Relaxed structures: amorphous Si38Mg34Al28 oxide

A learned potential made each cell by melting and quenching, and DFT then relaxed it at 0 K.

A cell of the glass, with its volume free (Al12Mg14O62Si15), relaxed in r2SCAN+rVV10:
103
Lattice="10.8361 0 0 0 10.8361 0 0 0 10.8361" pbc="T T T"
O 10.652 3.207 0.074
Al 4.831 9.038 0.073
O 5.412 2.085 0.237
O 0.057 0.582 0.631
Si 9.448 10.671 0.592
Si 0.731 2.075 0.736
O 9.019 6.474 0.776
Al 10.409 7.668 0.856
Si 2.349 6.528 1.135
O 1.589 7.97 1.051
O 8.353 0.85 1.288
O 9.67 9.249 1.352
O 4.845 4.571 1.549
O 5.047 9.381 1.789
O 3.304 0.588 1.902
Mg 7.255 5.027 1.86
Mg 2.78 9.571 1.886
O 1.438 5.482 2.006
Mg 5.193 2.563 2.14
O 3.619 6.892 2.19
O 1.058 2.393 2.31
O 7.042 3.237 2.433
O 10.551 7.275 2.645
Al 7.753 1.709 2.686
Si 4.666 5.67 2.68
O 6.307 0.692 2.948
Al 2.493 1.562 3.015
O 6.141 6.315 3.048
Si 5.923 9.961 3.018
Si 0.523 6.038 3.264
Mg 9.377 8.735 3.316
O 7.254 8.992 3.257
O 3.713 2.728 3.487
O 2.156 9.261 3.727
O 10.293 4.911 3.848
O 8.9 1.997 3.971
O 3.947 5.261 4.09
Al 6.965 7.457 4.138
Mg 0.331 2.689 4.215
Mg 2.879 7.53 4.227
O 4.918 9.742 4.315
O 10.423 9.903 4.349
O 1.537 0.922 4.37
O 8.581 6.901 4.415
O 1.374 6.461 4.561
Si 1.118 10.175 4.596
Si 3.463 3.768 4.739
O 1.857 3.777 5.033
Si 9.28 5.576 5.045
O 8.165 4.395 5.137
Si 8.588 2.835 5.315
O 6.3 8.003 5.624
Si 5.078 9.012 5.748
O 3.752 7.988 5.946
O 10.111 2.743 5.961
O 4.35 3.409 5.976
Mg 1.192 5.239 6.201
O 1.431 9.902 6.252
O 7.518 2.229 6.359
O 10.123 5.777 6.384
O 4.826 10.098 6.949
O 10.005 0.129 7.259
O 2.706 5.949 7.349
Al 10.228 1.798 7.442
Si 0.225 9.76 7.42
Si 3.682 7.226 7.451
O 10.2 8.419 7.514
Mg 4.582 2.873 7.715
Mg 2.917 10.28 7.705
O 5.145 6.768 7.856
Si 7.419 2.474 7.983
O 6.88 9.045 8.149
Mg 10.271 6.558 8.293
Al 5.927 10.444 8.324
O 3.508 1.193 8.409
O 0.695 2.41 8.396
O 2.944 8.288 8.433
O 6.885 1.04 8.51
O 8.998 2.639 8.461
O 6.299 3.504 8.481
O 0.764 4.954 8.558
Mg 8.72 9.033 8.707
O 1.164 10.023 8.752
Al 6.323 7.539 8.878
Al 2.31 2.287 9.045
O 3.356 3.75 9.028
Al 2.414 5.216 8.986
O 8.019 7.121 9.202
Al 10.426 3.752 9.27
O 9.298 5.075 9.327
Al 1.745 8.676 9.851
O 0.148 7.735 9.961
O 5.428 10.435 10.021
O 8.711 10.439 10.025
Si 8.31 5.901 10.269
Mg 5.493 3.93 10.392
O 5.531 7.603 10.399
O 2.722 6.045 10.498
Mg 6.929 0.848 10.582
O 2.138 1.942 10.738
O 3.108 9.539 10.726
Mg 3.863 0.816 10.826
O 7.041 5.063 10.771

A cell of the glass, with its volume free (Al12Mg13O61Si15), relaxed in r2SCAN+rVV10:
101
Lattice="10.6511 0 0 0 10.6511 0 0 0 10.6511" pbc="T T T"
O 7.331 2.598 0.194
Si 3.926 4.361 0.361
Si 8.922 2.609 0.544
O 7.785 10.315 0.494
O 2.343 10.585 0.515
Mg 5.482 1.74 0.561
Mg 2.375 6.788 0.839
O 6.665 8.033 0.8
O 0.856 8.107 0.762
Al 3.65 9.485 0.817
O 3.721 2.822 0.856
O 9.48 4.076 1.04
O 5.174 10.313 1.029
Al 9.432 10.548 1.052
Si 0.463 4.075 1.297
Mg 7.765 6.349 1.307
Si 6.626 9.584 1.324
O 6.702 4.732 1.524
O 9.391 1.524 1.617
Mg 2.287 1.63 1.562
O 3.97 5.417 1.608
O 1.06 5.492 1.75
O 3.524 8.271 2.041
O 0.992 2.944 2.32
O 9.374 6.823 2.324
Al 0.071 8.067 2.321
O 6.026 2.177 2.504
O 9.844 9.597 2.453
Si 6.596 3.727 2.774
O 6.812 9.868 2.936
Al 4.123 5.238 3.304
O 8.067 3.486 3.41
O 1.526 7.565 3.426
O 2.417 0.973 3.481
Al 6.251 0.815 3.64
Si 3.124 8.004 3.584
Mg 1.088 5.675 3.707
O 5.553 4.417 3.848
Si 8.985 6.489 3.91
Mg 8.553 9.808 3.982
Mg 1.101 2.271 4.143
O 2.693 4.609 4.103
O 7.419 6.471 4.084
O 4.118 6.813 4.115
O 7.865 1.041 4.386
O 9.709 7.919 4.428
O 9.982 5.351 4.477
O 3.266 9.271 4.537
Si 3.298 0.244 4.631
O 4.829 0.704 4.579
Si 8.48 2.535 4.667
O 10.043 2.577 5.029
Mg 5.957 5.849 5.295
Si 2.725 4.569 5.773
O 1.89 3.111 5.878
O 7.602 3.171 5.875
Si 9.968 8.507 5.942
O 0.572 9.481 5.907
O 8.553 9.321 5.982
O 2.551 0.53 6.082
Mg 10.527 4.311 6.09
O 1.544 5.645 6.169
O 4.214 4.683 6.346
O 7.064 5.676 6.88
O 10.221 7.304 6.988
Si 7.708 4.209 7.117
Al 1.575 10.107 7.195
O 6.173 10.484 7.173
Al 2.389 2.047 7.263
O 9.244 4.535 7.506
Al 7.754 9.793 7.485
O 4.158 1.808 7.563
Al 1.286 6.958 7.57
O 3.002 7.394 7.598
O 1.067 1.017 8.002
Mg 4.775 3.697 8.005
Si 4.973 0.458 8.053
O 8.728 0.457 8.078
Mg 8.762 6.474 8.123
O 3.789 9.915 8.181
O 6.861 3.454 8.28
O 2.408 3.557 8.289
O 7.925 8.363 8.485
O 1.177 8.944 8.481
Si 3.824 8.292 8.641
O 0.778 5.766 8.775
Al 10.191 0.886 8.923
O 5.303 7.786 8.903
Mg 7.493 1.705 9.006
Si 1.642 4.529 9.319
O 5.671 0.974 9.413
Al 6.838 7.66 9.648
O 9.465 2.273 9.689
O 5.036 4.281 9.869
O 7.726 6.151 9.914
Mg 6.9 4.403 10.143
O 2.8 5.288 10.196
O 3.143 8.351 10.161
Al 1.261 9.362 10.241
O 10.471 10.435 10.286
O 0.991 3.589 10.467

A cell of the glass, with its volume free (Al10Mg14O59Si15), relaxed in r2SCAN+rVV10:
98
Lattice="10.5764 0 0 0 10.5764 0 0 0 10.5764" pbc="T T T"
Al 2.785 10.183 0.036
O 7.439 5.643 0.219
Mg 2.97 5.632 0.339
O 4.875 6.328 0.402
O 1.145 6.669 0.353
O 5.377 2.2 0.456
O 0.423 0.289 0.579
O 8.43 1.237 0.583
Si 3.777 2.308 0.668
Al 10.018 6.497 0.849
Si 6.362 6.732 0.814
O 9.875 4.715 0.858
O 1.912 9.105 1.289
O 3.653 0.489 1.501
O 6.166 10.103 1.495
Si 0.79 10.123 1.957
O 3.35 2.904 2.231
Mg 8.246 0.1 2.254
O 2.696 5.58 2.278
O 6.68 7.022 2.346
Si 4.755 10.223 2.405
O 9.617 6.93 2.45
O 9.924 9.475 2.497
Mg 9.678 3.616 2.558
Mg 2.611 7.628 2.609
O 4.308 8.711 2.718
Si 2.419 4.14 2.946
O 1.328 0.499 3.116
O 0.961 3.445 3.067
O 9.069 1.677 3.409
Mg 3.023 1.367 3.485
Si 10.199 8.093 3.476
O 4.831 0.633 3.658
Mg 8.098 6.434 3.682
O 1.169 8.051 3.732
Mg 5.535 7.667 3.845
O 8.774 4.624 3.949
O 7.557 10.265 4.178
Mg 0.388 1.663 4.393
O 2.91 4.265 4.503
Si 8.354 1.004 4.735
O 9.171 7.958 4.665
O 3.98 7.042 4.976
O 6.802 6.843 5.088
Mg 5.755 0.467 5.32
O 2.234 1.77 5.274
Si 9.174 4.317 5.497
Al 3.749 5.383 5.538
O 7.248 1.791 5.57
O 10.193 3.059 5.583
O 5.333 9.181 5.579
O 9.657 0.554 5.665
Mg 7.708 8.479 5.782
Mg 1.387 3.849 5.96
O 5.243 4.813 6.123
O 10.205 5.435 6.153
Si 4.378 8.069 6.232
O 4.702 1.812 6.401
Mg 6.193 3.177 6.358
O 7.807 4.438 6.397
Si 3.118 1.679 6.641
O 2.388 5.457 6.68
Al 6.611 5.952 6.663
O 2.943 8.415 6.915
O 0.516 9.544 6.993
Si 9.709 10.418 7.154
O 5.296 7.277 7.301
O 8.362 9.561 7.286
O 8.062 7.051 7.443
O 2.823 0.309 7.455
Al 9.58 6.235 7.541
O 2.424 2.83 7.563
Si 2.007 9.529 7.594
Si 1.884 5.89 8.127
O 0.59 6.954 8.165
O 9.815 0.688 8.505
O 6.351 5.298 8.467
O 1.196 4.595 8.876
O 9.093 5.045 8.864
Mg 8.1 8.434 8.903
Mg 4.914 6.563 9.014
O 3.029 6.431 9.071
O 1.803 9.267 9.229
Al 2.046 2.871 9.294
Si 7.514 4.739 9.407
O 7.51 3.146 9.539
O 6.635 0.083 9.556
Al 10.331 4.225 9.843
Al 0.76 7.913 9.762
O 0.328 2.605 9.909
O 2.828 1.389 10.103
Al 9.915 1.168 10.162
O 9.594 7.824 10.153
O 4.317 9.365 10.18
Al 6.903 1.703 10.33
O 3.173 3.695 10.44
O 6.642 8.118 10.35
Si 5.858 9.607 10.481

A cell of the glass, with its volume free (Al12Mg13O61Si15), relaxed in r2SCAN+rVV10:
101
Lattice="10.6624 0 0 0 10.6624 0 0 0 10.6624" pbc="T T T"
O 6.118 2.911 0.276
O 7.783 8.38 0.254
O 9.567 10.307 0.392
O 6.523 0.138 0.55
O 4.352 4.947 0.772
Si 6.698 7.209 0.789
O 5.196 7.789 0.751
Mg 4.903 9.697 0.914
O 1.032 4.946 0.993
Al 7.639 2.987 1.235
Si 8.832 9.183 1.235
O 2.92 10.01 1.498
Mg 9.065 5.977 1.818
O 9.808 8.067 1.826
Si 6.866 0.396 2.106
O 8.407 4.21 2.148
O 7.295 6.756 2.222
O 7.536 1.776 2.523
Al 4.099 4.832 2.538
O 7.875 9.77 2.523
Si 1.087 4.878 2.63
O 4.278 3.155 2.712
O 5.367 0.228 2.763
O 2.531 5.493 3.064
O 10.653 6.002 3.097
Al 0.237 7.741 3.132
O 1.924 8.108 3.055
O 0.892 3.393 3.211
Al 2.672 9.785 3.305
Al 4.403 1.644 3.426
O 4.828 6.15 3.441
O 2.757 0.964 3.665
Al 3.398 7.16 3.827
Mg 6.686 5.735 3.871
Mg 8.531 3.328 3.95
O 4.043 8.935 4.044
O 0.021 0.814 4.145
Al 1.329 2.009 4.192
O 10.017 8.857 4.228
O 6.581 3.856 4.396
Mg 7.99 8.764 4.399
O 5.256 1.548 4.984
O 9.161 4.808 5.042
Si 0.107 10.114 4.963
O 1.688 9.681 5.067
Mg 5.196 10.149 5.127
O 7.314 7.083 5.203
O 7.994 1.992 5.444
Si 6.477 2.616 5.43
O 3.025 7.062 5.567
O 7.012 9.829 5.688
O 1.313 2.462 5.89
Al 2.72 8.674 6.119
Si 9.691 5.502 6.346
O 10.178 7.059 6.322
O 10.175 10.081 6.476
O 2.958 4.33 6.729
O 4.024 9.622 6.733
Si 7.12 6.785 6.774
O 6.011 3.068 6.899
Mg 3.871 6.013 6.946
Mg 9.007 1.434 7.009
Si 1.512 3.636 6.979
O 0.216 4.612 7.041
O 5.803 5.955 7.147
Al 10.499 8.476 7.243
O 8.33 5.741 7.41
Al 7.105 9.8 7.427
Mg 4.245 3.087 7.495
O 1.613 8.34 7.58
O 7.324 8.069 7.776
Mg 6.829 4.354 8.109
O 3.494 1.376 8.184
Al 4.272 10.474 8.213
O 5.923 0.134 8.255
O 8.282 0.063 8.338
O 8.293 2.961 8.28
O 1.716 3.033 8.518
O 3.503 6.99 8.697
O 10.267 1.383 8.783
O 9.902 8.684 8.841
Si 2.001 7.486 8.986
O 4.895 4.212 9.06
O 1.115 6.162 9.253
Mg 8.48 7.253 9.336
Al 9.708 10.396 9.317
Si 2.482 1.903 9.362
Si 9.439 2.664 9.393
Mg 7.003 1.159 9.598
O 10.38 3.891 9.739
O 3.89 9.884 9.825
Mg 4.795 6.268 9.95
O 1.721 0.612 10.052
O 6.787 6.2 10.158
O 1.74 8.53 10.223
Si 0.197 5.31 10.306
O 3.432 2.547 10.527
Si 4.695 3.599 10.568
O 9.542 6.16 10.588
Si 2.462 9.927 10.617
O 8.569 2.165 10.661

A cell of the glass, with its volume free (Al10Mg14O59Si15), relaxed in r2SCAN+rVV10:
98
Lattice="10.5448 0 0 0 10.5448 0 0 0 10.5448" pbc="T T T"
O 4.178 6.515 0.17
Si 3.055 7.607 0.266
Mg 9.05 1.832 0.432
O 2.265 2.103 0.371
O 7.089 1.337 0.463
O 3.788 9.027 0.479
O 4.911 3.045 0.678
O 7.452 3.946 0.652
O 2.015 4.858 0.69
O 8.444 6.192 0.683
Al 1.146 3.34 0.937
O 8.317 8.72 0.858
Si 6.454 2.739 1.153
O 9.956 3.348 1.168
O 4.311 0.676 1.291
Si 0.098 10.268 1.511
Al 8.98 4.754 1.558
O 2.256 7.333 1.708
Al 9.322 7.434 1.731
Mg 7.442 10.296 1.704
O 10.5 5.95 1.846
O 0.109 8.683 1.752
Si 4.458 9.699 1.817
Si 1.56 5.872 1.902
O 9.303 0.545 2.016
O 5.943 9.204 2.214
Mg 2.757 1.51 2.336
O 1.221 0.213 2.603
O 6.782 2.467 2.7
O 1.481 3.001 2.7
Mg 1.75 8.801 3.121
O 8.241 4.854 3.159
O 3.634 9.404 3.196
O 2.124 5.308 3.285
O 8.851 7.315 3.403
Mg 10.383 1.223 3.838
O 3.906 1.81 3.766
Al 7.4 3.494 3.986
Mg 5.638 8.213 3.997
Si 1.501 3.86 4.131
O 5.714 4.08 4.514
Si 8.546 6.1 4.453
O 0.12 4.791 4.602
O 1.298 7.641 4.555
O 8.717 2.403 4.651
O 4.511 6.62 4.716
Mg 3.965 0.209 4.845
O 6.937 6.539 4.79
O 0.634 2.623 4.988
Al 4.236 2.956 4.98
Mg 2.664 6.131 5.004
O 5.817 9.904 5.007
O 2.844 4.037 5.126
Si 5.663 5.604 5.218
Si 9.769 3.595 5.382
O 10.15 0.121 5.495
O 8.406 4.665 5.468
O 9.464 6.922 5.83
O 2.3 10.412 5.765
Si 0.523 7.341 5.926
O 4.499 1.852 6.289
Mg 8.834 1.22 6.395
Si 0.881 10.269 6.434
Si 6.274 9.857 6.549
O 5.599 5.076 6.737
O 1.466 6.251 6.667
O 6.903 8.435 6.926
O 0.589 8.671 6.911
O 9.664 3.015 6.963
O 7.2 0.552 7.16
Mg 8.396 7.377 7.434
O 4.896 9.907 7.478
Al 4.287 1.007 7.746
O 0.657 0.353 7.951
O 4.353 6.926 7.981
Si 4.87 5.387 8.156
Mg 2.456 6.326 8.296
Mg 5.566 8.293 8.529
Si 9.468 3.258 8.568
O 3.488 4.622 8.579
O 3 1.024 8.928
O 8.808 4.685 8.888
O 9.314 8.424 8.91
O 8.521 1.957 9.008
Mg 0.571 9.063 8.976
Al 7.002 0.93 9.056
O 5.36 1.541 9.073
Al 1.314 1.337 9.347
O 0.348 2.869 9.32
O 5.898 4.939 9.317
O 7.184 7.168 9.253
O 6.958 9.718 9.488
O 1.948 7.733 9.612
Si 7.995 8.497 9.838
Al 7.486 5.406 9.919
Al 4.037 1.633 10.355
O 0.362 0.17 10.493
Mg 4.03 4.653 10.523
